Relaxed structures: CdOsBr6

In CdOsBr6, every Os atom was replaced by Ti, Ru or Sn. Each began in the structure of CdOsBr6, and the atoms and the lattice relaxed within its symmetry.

CdOsBr6 (R-3), relaxed in vdW-DF-cx (VASP):
{"group": "R-3", "cell": {"a": 6.439, "c": 17.385}, "sites": [["Br", "18f", 0.0005, 0.635, 0.9131], ["Cd", "3a", 0, 0, 0], ["Os", "3b", 0, 0, 0.5]]}

CdTiBr6 (R-3), relaxed in PBEsol (GPAW):
{"group": "R-3", "cell": {"a": 6.5, "c": 17.717}, "sites": [["Br", "18f", 0.0088, 0.6517, 0.0868], ["Cd", "3a", 0, 0, 0], ["Ti", "3b", 0, 0, 0.5]]}

CdTiBr6 (R-3), relaxed in vdW-DF-cx (VASP):
{"group": "R-3", "cell": {"a": 6.508, "c": 17.737}, "sites": [["Br", "18f", 0.0055, 0.6471, 0.0869], ["Cd", "3a", 0, 0, 0], ["Ti", "3b", 0, 0, 0.5]]}

CdSnBr6 (R-3), relaxed in PBEsol (GPAW):
{"group": "R-3", "cell": {"a": 6.648, "c": 18.208}, "sites": [["Br", "18f", 0.0005, 0.3462, 0.0846], ["Cd", "3a", 0, 0, 0], ["Sn", "3b", 0, 0, 0.5]]}

CdSnBr6 (R-3), relaxed in vdW-DF-cx (VASP):
{"group": "R-3", "cell": {"a": 6.652, "c": 18.228}, "sites": [["Br", "18f", 0.0042, 0.6533, 0.9152], ["Cd", "3a", 0, 0, 0], ["Sn", "3b", 0, 0, 0.5]]}

CdSnBr6 (R-3), held on the lattice of CdOsBr6, relaxed in r2SCAN (VASP):
{"group": "R-3", "cell": {"a": 6.52, "c": 17.61}, "sites": [["Br", "18f", 0.0102, 0.6526, 0.9155], ["Cd", "3a", 0, 0, 0], ["Sn", "3b", 0, 0, 0.5]]}

CdSnBr6 (R-3), held on the lattice of CdOsBr6, relaxed in PBEsol (GPAW):
{"group": "R-3", "cell": {"a": 6.426, "c": 17.329}, "sites": [["Br", "18f", 0.0117, 0.6964, 0.2492], ["Cd", "3a", 0, 0, 0], ["Sn", "3b", 0, 0, 0.5]]}

CdSnBr6 (R-3), held on the lattice of CdOsBr6, relaxed in vdW-DF-cx (VASP):
{"group": "R-3", "cell": {"a": 6.438, "c": 17.379}, "sites": [["Br", "18f", 0.0119, 0.3134, 0.249], ["Cd", "3a", 0, 0, 0], ["Sn", "3b", 0, 0, 0.5]]}
